Relaxed structures: InAs0.875P0.125/InAs0.125P0.875 on GaSb(001)

Each layer is strained to the substrate's lattice, and an alloy is one quasirandom cell.

A superlattice of the two layers (As25In48P23), relaxed in r2SCAN:
96
Lattice="8.6394 0 0 0 8.6394 0 0 0 35.0449" pbc="T T T"
In 4.324 8.592 0.741
In 8.634 8.636 0.709
In 8.585 4.323 0.764
In 4.375 4.362 0.798
As 2.15 4.326 2.228
As 2.15 8.632 2.228
As 6.489 8.633 2.239
P 6.49 4.327 2.256
In 2.155 2.161 3.731
In 6.485 2.199 3.704
In 6.491 6.441 3.714
In 2.148 6.477 3.742
As 4.326 2.165 5.223
As 8.633 2.165 5.246
As 4.326 6.475 5.224
As 8.632 6.474 5.247
In 4.325 0 6.731
In 4.319 4.319 6.739
In 0.001 4.325 6.763
In 8.634 8.633 6.755
As 2.17 4.328 8.26
As 6.47 4.329 8.259
As 2.17 8.63 8.258
As 6.47 8.63 8.258
In 6.476 2.159 9.748
In 2.164 2.164 9.756
In 2.206 6.475 9.792
In 6.436 6.48 9.785
As 4.324 2.165 11.261
As 8.635 2.167 11.257
P 4.326 6.473 11.256
As 8.636 6.474 11.251
In 4.357 4.362 12.734
In 4.323 8.595 12.708
In 8.637 8.637 12.748
In 8.6 4.324 12.775
As 2.171 4.327 14.226
P 6.467 4.328 14.206
As 2.172 8.633 14.236
As 6.468 8.634 14.237
In 2.172 2.165 15.735
In 6.467 2.218 15.678
In 6.472 6.424 15.688
In 2.166 6.476 15.746
As 4.339 2.18 17.233
As 8.62 2.18 17.205
As 4.339 6.462 17.235
As 8.62 6.462 17.206
In 4.378 0.001 18.716
In 8.634 4.327 18.743
In 8.583 8.635 18.687
In 4.324 4.32 18.772
As 2.15 8.633 20.14
P 2.148 4.329 20.163
P 6.491 4.327 20.174
P 6.492 8.632 20.174
In 2.113 2.198 21.589
In 6.525 2.162 21.567
In 2.154 6.444 21.623
In 6.486 6.477 21.6
As 4.324 2.164 23.02
P 8.634 2.165 23.033
P 4.325 6.474 23.016
P 8.635 6.475 23.027
In 8.635 4.324 24.443
In 0.001 8.636 24.435
In 4.324 4.362 24.472
In 4.318 8.596 24.463
P 2.154 4.327 25.859
P 6.486 4.326 25.857
P 2.154 8.633 25.858
P 6.486 8.633 25.856
In 2.161 2.159 27.261
In 6.479 2.164 27.252
In 2.155 6.481 27.272
In 6.485 6.475 27.263
P 4.325 2.165 28.667
P 8.635 2.165 28.664
P 4.325 6.475 28.669
P 8.635 6.475 28.666
In 4.358 0.001 30.066
In 4.322 4.319 30.089
In 8.637 4.325 30.078
In 8.603 8.635 30.054
P 2.153 4.327 31.492
P 6.486 4.326 31.492
As 2.154 8.633 31.523
P 6.487 8.632 31.503
In 2.113 2.216 32.944
In 6.523 2.164 32.89
In 6.486 6.473 32.921
In 2.154 6.424 32.976
As 4.336 2.176 34.366
P 8.619 2.178 34.371
P 4.338 6.458 34.358
P 8.621 6.461 34.366
